Relaxed surfaces of ZnFe2Se4O12 (Pc)

Miller indices refer to the conventional cell with roughly a = 8.3 Å, b = 8.2 Å, c = 8.2 Å, beta = 92.2°. A slab's termination, or an adsorbate's site, needn't be the most stable one. Unless it was free, the lattice is the bulk crystal's, which may come from another functional.

A (010) slab (4 Fe, 24 O, 8 Se and 2 Zn atoms), relaxed in r2SCAN+U with the first 16 atoms held:
38
Lattice="8.0905 0 0 -0.3244 8.2169 0 0 0 22.675" pbc="T T F"
O 5.321 1.438 8.559
Se 6.391 6.15 8.641
O 4.713 6.557 8.768
O 7.084 7.68 9.048
Zn 4.039 0.002 9.285
Se 4.807 2.8 9.535
O 7.603 1.836 9.95
O 6.665 5.253 10.021
O 2.62 5.253 10.15
O 3.558 1.836 10.221
Se 0.762 2.8 10.636
Zn 8.084 0.002 10.886
O 3.039 7.68 11.122
O 0.668 6.557 11.402
Se 2.346 6.15 11.529
O 1.276 1.438 11.611
O 7.663 5.271 5.851
O 3.23 0.825 6.249
Se 0.392 3.959 6.322
Se 1.699 8.034 6.599
O 0.789 0.895 7.207
O 7.347 3.189 7.452
O 1.511 4.617 7.512
Fe 7.309 1.415 8.061
O 2.323 7.303 8.149
Fe 2.965 5.406 8.31
O 4.068 3.732 8.362
O 0.022 3.732 11.808
Fe 7.01 5.408 11.861
O 6.369 7.305 12.024
Fe 3.264 1.416 12.109
O 3.305 3.191 12.714
O 5.558 4.623 12.663
O 4.837 0.897 12.961
Se 5.735 8.025 13.575
Se 4.437 3.959 13.849
O 7.266 0.807 13.949
O 3.614 5.267 14.324

A (010) slab with NH3 added as an adsorbate (4 Fe, 3 H, 1 N, 24 O, 8 Se and 2 Zn atoms), relaxed in r2SCAN+U with the first 11 atoms held:
42
Lattice="8.0905 0 0 -0.3244 8.2169 0 0 0 22.675" pbc="T T F"
O 7.663 5.271 5.851
O 3.23 0.825 6.249
Se 0.392 3.959 6.322
Se 1.699 8.034 6.599
O 0.789 0.895 7.207
O 7.347 3.189 7.452
O 1.511 4.617 7.512
Fe 7.309 1.415 8.061
O 2.323 7.303 8.149
Fe 2.965 5.406 8.31
O 4.068 3.732 8.362
Se 6.371 6.308 8.334
O 5.377 1.458 8.398
O 4.667 6.551 8.553
O 6.927 7.746 9.042
Zn 4.035 0.059 9.119
Se 4.961 2.829 9.422
O 6.703 5.168 9.549
O 7.697 1.864 9.984
O 3.774 1.817 10.187
O 2.567 5.228 10.204
Se 0.963 2.856 10.492
Zn 8.007 0.172 11.116
O 2.965 7.685 11.056
O 0.541 6.631 11.308
Fe 7.017 5.324 11.4
O 1.474 1.576 11.514
Se 2.233 6.217 11.523
O 0.273 3.894 11.616
O 6.072 7.06 11.752
Fe 3.375 1.333 12.134
O 5.68 4.257 12.162
O 5.133 0.905 12.823
O 3.408 3.124 12.826
O 7.662 0.464 13.182
Se 5.871 7.879 13.282
Se 4.7 4.014 13.577
H 1.429 0.32 13.751
N 2.446 0.396 13.864
O 4.043 5.49 13.864
H 2.504 7.707 14.124
H 2.613 1.028 14.639
